Relaxed structures from a DFT study of these cases:
- Os (P63/mmc)
- pseudomorphic Os on W(110)

They can include metastable forms and reference structures, such as a clean host or a free molecule. Learned potentials proposed many of the starting structures, and made any amorphous part.

Whole layers (OsW8), relaxed in r2SCAN+rVV10 with the first 2 atoms held:
9
Lattice="2.738 0 0 1.8254 2.5814 0 0 0 37.6" pbc="T T F"
W 0 0 2
W 0.913 1.291 4.236
W 2.737 0.001 6.476
W 3.648 1.293 8.709
W 2.735 0.002 10.948
W 3.645 1.295 13.18
W 2.722 0.011 15.414
W 3.619 1.312 17.664
Os 2.255 2.277 19.693

Whole layers (OsW8), relaxed in PBEsol with the first 2 atoms held:
9
Lattice="2.7319 0 0 1.8212 2.5756 0 0 0 37.5154" pbc="T T F"
W 0 0 1.996
W 0.911 1.288 4.226
W 2.731 0 6.458
W 3.642 1.288 8.685
W 1.822 2.575 10.919
W 3.642 1.288 13.146
W 2.72 0.008 15.373
W 3.612 1.308 17.618
Os 2.262 2.264 19.645

Whole layers (OsW8), relaxed in rev-vdW-DF2 with the first 2 atoms held:
9
Lattice="2.747 0 0 1.8314 2.5899 0 0 0 37.7237" pbc="T T F"
W 0 0 2.007
W 0.916 1.295 4.249
W 2.747 0 6.494
W 3.662 1.296 8.734
W 1.832 2.59 10.98
W 3.662 1.296 13.219
W 2.734 0.009 15.46
W 3.632 1.316 17.716
Os 2.275 2.276 19.756

Whole layers (OsW8), relaxed in RPBE with the first 2 atoms held:
9
Lattice="2.7691 0 0 1.8461 2.6108 0 0 0 38.0271" pbc="T T F"
W 0 0 2.023
W 0.923 1.305 4.284
W 1.846 2.61 6.548
W 0.924 1.305 8.806
W 1.848 2.609 11.071
W 0.924 1.305 13.328
W 2.759 0.007 15.586
W 3.666 1.323 17.862
Os 2.301 2.29 19.912

Whole layers (Os2W8), relaxed in r2SCAN+rVV10 with the first 2 atoms held:
10
Lattice="2.738 0 0 1.8254 2.5814 0 0 0 37.6" pbc="T T F"
W 0 0 2
W 0.913 1.291 4.236
W 0 0 6.477
W 3.65 1.291 8.71
W 2.737 0.001 10.95
W 3.649 1.292 13.185
W 2.735 0.002 15.419
W 3.635 1.302 17.657
Os 2.475 0.187 19.806
Os 1.186 1.097 21.801

Whole layers (Os2W8), relaxed in r2SCAN+rVV10 with the first 2 atoms held:
10
Lattice="2.738 0 0 1.8254 2.5814 0 0 0 37.6" pbc="T T F"
W 0 0 2
W 0.913 1.291 4.236
W 1.827 2.581 6.477
W 0.915 1.289 8.71
W 1.829 2.579 10.95
W 0.916 1.288 13.185
W 1.83 2.577 15.419
W 0.931 1.277 17.656
Os 2.091 2.392 19.806
Os 3.381 1.482 21.8

Whole layers (Os2W8), relaxed in PBEsol with the first 2 atoms held:
10
Lattice="2.7319 0 0 1.8212 2.5756 0 0 0 37.5154" pbc="T T F"
W 0 0 1.995
W 0.911 1.288 4.226
W 1.822 2.575 6.46
W 0.912 1.287 8.687
W 1.822 2.575 10.924
W 0.913 1.286 13.154
W 1.824 2.573 15.382
W 3.635 1.293 17.616
Os 2.44 0.207 19.768
Os 1.149 1.118 21.762

Whole layers (Os2W8), relaxed in rev-vdW-DF2 with the first 2 atoms held:
10
Lattice="2.747 0 0 1.8314 2.5899 0 0 0 37.7237" pbc="T T F"
W 0 0 2.007
W 0.916 1.295 4.249
W 0.001 0 6.495
W 0.917 1.295 8.734
W 0.002 0 10.981
W 0.919 1.294 13.224
W 1.837 2.589 15.463
W 3.659 1.3 17.708
Os 2.451 0.212 19.871
Os 1.155 1.127 21.88

Whole layers (Os2W8), relaxed in RPBE with the first 2 atoms held:
10
Lattice="2.7691 0 0 1.8461 2.6108 0 0 0 38.0271" pbc="T T F"
W 0 0 2.023
W 0.923 1.305 4.284
W 1.845 2.61 6.549
W 0.922 1.303 8.806
W 1.845 2.608 11.071
W 0.922 1.302 13.331
W 1.845 2.606 15.59
W 3.68 1.308 17.853
Os 2.479 0.2 20.03
Os 1.174 1.12 22.046

Whole layers (Os3W8), relaxed in r2SCAN+rVV10 with the first 2 atoms held:
11
Lattice="2.738 0 0 1.8254 2.5814 0 0 0 37.6" pbc="T T F"
W 0 0 2
W 0.913 1.291 4.236
W 0 0 6.475
W 0.913 1.29 8.709
W 1.827 2.579 10.95
W 0.916 1.288 13.183
W 1.831 2.576 15.417
W 0.92 1.284 17.656
Os 2.442 0.208 19.767
Os 1.166 1.114 21.934
Os 2.568 2.054 23.946

Whole layers (Os3W8), relaxed in r2SCAN+rVV10 with the first 2 atoms held:
11
Lattice="2.738 0 0 1.8254 2.5814 0 0 0 37.6" pbc="T T F"
W 0 0 2
W 0.913 1.291 4.236
W 2.738 0.002 6.475
W 3.651 1.295 8.709
W 2.74 0.006 10.947
W 3.653 1.298 13.18
W 2.742 0.008 15.416
W 3.647 1.304 17.653
Os 2.566 0.134 19.796
Os 1.273 1.049 21.879
Os 2.579 0.126 23.872

Whole layers (Os3W8), relaxed in PBEsol with the first 2 atoms held:
11
Lattice="2.7319 0 0 1.8212 2.5756 0 0 0 37.5154" pbc="T T F"
W 0 0 1.995
W 0.911 1.288 4.226
W 0.001 0.001 6.458
W 0.912 1.29 8.687
W 0.003 0.002 10.921
W 0.915 1.29 13.149
W 0.009 0.001 15.381
W 0.92 1.288 17.61
Os 2.475 0.191 19.756
Os 1.177 1.109 21.837
Os 2.48 0.188 23.831

Whole layers (Os3W8), relaxed in rev-vdW-DF2 with the first 2 atoms held:
11
Lattice="2.747 0 0 1.8314 2.5899 0 0 0 37.7237" pbc="T T F"
W 0 0 2.007
W 0.916 1.295 4.249
W 1.833 2.588 6.494
W 0.919 1.291 8.736
W 1.836 2.584 10.982
W 0.922 1.287 13.222
W 1.844 2.577 15.466
W 0.93 1.279 17.708
Os 2.49 0.177 19.865
Os 1.188 1.097 21.962
Os 2.496 0.171 23.97

Whole layers (Os3W8), relaxed in RPBE with the first 2 atoms held:
11
Lattice="2.7691 0 0 1.8461 2.6108 0 0 0 38.0271" pbc="T T F"
W 0 0 2.023
W 0.923 1.305 4.284
W 4.614 2.61 6.548
W 3.69 1.304 8.807
W 4.613 2.609 11.071
W 3.69 1.303 13.329
W 1.846 2.606 15.591
W 3.688 1.302 17.852
Os 2.522 0.169 20.023
Os 1.213 1.095 22.131
Os 2.531 0.162 24.147

Whole layers (OsW8), relaxed in r2SCAN+rVV10 with the first 2 atoms held:
9
Lattice="2.738 0 0 1.8254 2.5814 0 0 0 37.6" pbc="T T F"
W 0 0 2
W 0.913 1.291 4.236
W 1.826 2.581 6.475
W 0.915 1.289 8.71
W 1.83 2.578 10.946
W 0.916 1.288 13.179
W 2.726 0.008 15.411
Os 0.916 1.286 17.567
W 2.372 2.192 19.665

Whole layers (OsW8), relaxed in PBEsol with the first 2 atoms held:
9
Lattice="2.7319 0 0 1.8212 2.5756 0 0 0 37.5154" pbc="T T F"
W 0 0 1.996
W 0.911 1.288 4.226
W 0 0 6.458
W 3.641 1.289 8.687
W 2.728 0.003 10.919
W 3.633 1.294 13.145
W 2.728 0.002 15.373
Os 1.196 1.086 17.521
W 2.502 0.161 19.623

Whole layers (OsW8), relaxed in rev-vdW-DF2 with the first 2 atoms held:
9
Lattice="2.747 0 0 1.8314 2.5899 0 0 0 37.7237" pbc="T T F"
W 0 0 2.007
W 0.916 1.295 4.249
W 1.832 2.59 6.494
W 0.916 1.295 8.736
W 2.746 0.002 10.98
W 3.656 1.301 13.218
W 2.746 0.003 15.458
Os 1.211 1.088 17.619
W 2.518 0.162 19.736

Whole layers (OsW8), relaxed in RPBE with the first 2 atoms held:
9
Lattice="2.7691 0 0 1.8461 2.6108 0 0 0 38.0271" pbc="T T F"
W 0 0 2.023
W 0.923 1.305 4.284
W 1.846 2.61 6.548
W 0.923 1.304 8.807
W 4.613 2.61 11.069
W 3.686 1.307 13.326
W 1.848 2.606 15.583
Os 1.185 1.117 17.762
W 2.493 0.19 19.889

Whole layers (OsW8), relaxed in r2SCAN+rVV10 with the first 2 atoms held:
9
Lattice="2.738 0 0 1.8254 2.5814 0 0 0 37.6" pbc="T T F"
W 0 0 2
W 0.913 1.291 4.236
W 1.827 2.581 6.475
W 0.916 1.29 8.709
W 0.003 0 10.945
W 0.918 1.289 13.177
W 1.846 2.569 15.41
Os 0.984 1.244 17.566
W 2.272 0.333 19.662
